Relaxed crystal structures

Lu5Ga3 (P63/mcm), relaxed in r2SCAN:
{"group": "P6_3/mcm", "cell": {"a": 8.385, "c": 6.261}, "sites": [["Lu", "4d", "1/3", "2/3", 0], ["Lu", "6g", 0.2441, 0, 0.25], ["Ga", "6g", 0.6009, 0, 0.25]]}

Lu5Ga3 (P63/mcm), no spin, relaxed in r2SCAN:
{"group": "P6_3/mcm", "cell": {"a": 8.935, "c": 5.632}, "sites": [["Lu", "4c", "1/3", "2/3", 0.25], ["Lu", "6g", 0.2478, 0, 0.25], ["Ga", "6g", 0.6275, 0, 0.25]]}

Lu5Ga3 (P63/mcm), no spin, relaxed in r2SCAN:
{"group": "P6_3/mcm", "cell": {"a": 8.386, "c": 6.26}, "sites": [["Lu", "4d", "1/3", "2/3", 0], ["Lu", "6g", 0.2444, 0, 0.25], ["Ga", "6g", 0.6011, 0, 0.25]]}
